Relaxed structures: P63/mmc VP(10-10) on Fm-3m Ag(100)

2 cells of VP(10-10) on 5 of Ag(100), with [1-210] along [01-3]; the film is strained by +4.2% and +2.9% in the plane and −3.5% along its normal. The learned potential PET-MAD placed the film on the substrate, for up to three pairs of terminations. DFT then relaxed up to 6 Å on each side of the interface, with the rest of the substrate held and the rest of the film rigid, and the same atoms of each slab alone.

The interface (30 Ag, 20 P and 20 V atoms), relaxed in r2SCAN+rVV10:
70
Lattice="2.8869 5.7737 0 -5.7737 2.8869 0 0 0 38.4" pbc="T T F"
Ag -1.446 1.445 7.22
Ag -4.333 4.332 7.22
Ag -1.446 4.332 7.22
Ag 1.441 4.332 7.22
Ag -1.446 7.219 7.22
Ag -2.889 2.887 9.227
Ag -0.002 2.887 9.227
Ag -2.889 5.774 9.227
Ag -0.002 5.774 9.227
Ag 2.885 5.774 9.227
Ag -1.443 1.445 11.273
Ag -4.33 4.332 11.273
Ag -1.443 4.332 11.273
Ag 1.444 4.332 11.273
Ag -1.443 7.219 11.273
Ag -5.764 2.896 13.314
Ag -2.894 2.891 13.291
Ag 0.001 2.89 13.313
Ag -2.877 5.776 13.291
Ag -0.007 5.772 13.315
Ag -1.455 1.467 15.311
Ag 1.458 4.318 15.309
Ag -1.442 7.223 15.349
Ag -4.274 4.343 15.365
Ag -1.497 4.327 15.364
Ag 0.005 2.894 17.264
Ag -0.046 5.817 17.275
Ag -2.839 8.629 17.277
Ag -2.95 2.899 17.631
Ag -2.819 5.772 17.629
P -0.759 1.428 19.203
P 0.769 4.375 19.202
V -1.357 3.63 19.978
V -4.408 5.062 19.98
V 0.033 6.483 20.065
V -2.911 7.982 20.067
P -3.588 2.918 20.709
P -2.176 5.774 20.709
P 0.004 2.904 21.739
P 1.448 5.79 21.772
V -2.173 2.196 22.565
V -5.03 3.622 22.563
V -0.735 5.071 22.563
V -3.592 6.498 22.565
P -2.882 4.347 23.403
P -1.439 7.234 23.404
P -0.718 1.46 24.328
P 0.726 4.346 24.328
V -1.44 3.626 25.175
V -4.325 5.069 25.174
V 0.004 6.513 25.175
V -2.882 7.956 25.174
P -3.604 2.904 26.023
P -2.161 5.791 26.023
P 0.006 2.903 26.943
P 1.449 5.79 26.943
V -2.132 2.168 27.773
V -5.075 3.639 27.772
V -0.689 5.055 27.773
V -3.632 6.526 27.772
P -2.88 4.346 28.537
P -1.437 7.233 28.537
P -0.715 1.462 29.701
P 0.729 4.348 29.701
V -1.558 3.687 30.269
V -4.201 5.006 30.267
V -0.115 6.574 30.269
V -2.758 7.893 30.267
P -3.602 2.905 31.258
P -2.159 5.792 31.258

The strained slab of P63/mmc VP(10-10) alone (20 P and 20 V atoms), relaxed in r2SCAN+rVV10:
40
Lattice="2.8869 5.7737 0 -5.7737 2.8869 0 0 0 25.6" pbc="T T F"
P -0.718 1.466 6.733
P 0.726 4.353 6.733
V -1.349 3.586 7.683
V -4.417 5.119 7.683
V 0.094 6.473 7.683
V -2.973 8.006 7.683
P -3.605 2.909 8.307
P -2.161 5.796 8.307
P 0.004 2.909 9.393
P 1.447 5.796 9.393
V -2.188 2.201 10.201
V -5.022 3.618 10.201
V -0.744 5.088 10.201
V -3.578 6.505 10.201
P -2.883 4.353 11.03
P -1.439 7.24 11.03
P -0.718 1.465 11.953
P 0.725 4.352 11.953
V -1.44 3.631 12.8
V -4.325 5.075 12.799
V 0.003 6.518 12.8
V -2.882 7.962 12.799
P -3.605 2.91 13.648
P -2.161 5.797 13.648
P 0.005 2.909 14.568
P 1.449 5.796 14.568
V -2.132 2.174 15.398
V -5.075 3.645 15.397
V -0.689 5.061 15.398
V -3.632 6.532 15.397
P -2.88 4.352 16.162
P -1.437 7.239 16.162
P -0.715 1.468 17.327
P 0.728 4.354 17.327
V -1.559 3.693 17.894
V -4.202 5.012 17.893
V -0.115 6.58 17.894
V -2.758 7.899 17.893
P -3.603 2.911 18.883
P -2.16 5.797 18.883
